Relaxed crystal structures

TaWN2 (P-6m2), relaxed in PBEsol:
{"group": "P-6m2", "cell": {"a": 2.885, "c": 5.732}, "sites": [["W", "1a", 0, 0, 0], ["Ta", "1b", 0, 0, 0.5], ["N", "2h", "1/3", "2/3", 0.2464]]}

HfZrN2 (R-3m), relaxed in r2SCAN:
{"group": "R-3m", "cell": {"a": 3.195, "c": 48.25}, "sites": [["Zr", "3a", 0, 0, 0], ["Zr", "6c", 0, 0, 0.2224], ["Hf", "3b", 0, 0, 0.5], ["Hf", "6c", 0, 0, 0.3886], ["N", "6c", 0, 0, 0.3038], ["N", "6c", 0, 0, 0.0809], ["N", "6c", 0, 0, 0.1411]]}

LiWN2 (P63/mmc), relaxed in PBEsol:
{"group": "P6_3/mmc", "cell": {"a": 2.892, "c": 10.464}, "sites": [["Li", "2a", 0, 0, 0], ["W", "2c", "1/3", "2/3", 0.25], ["N", "4f", "1/3", "2/3", 0.6333]]}
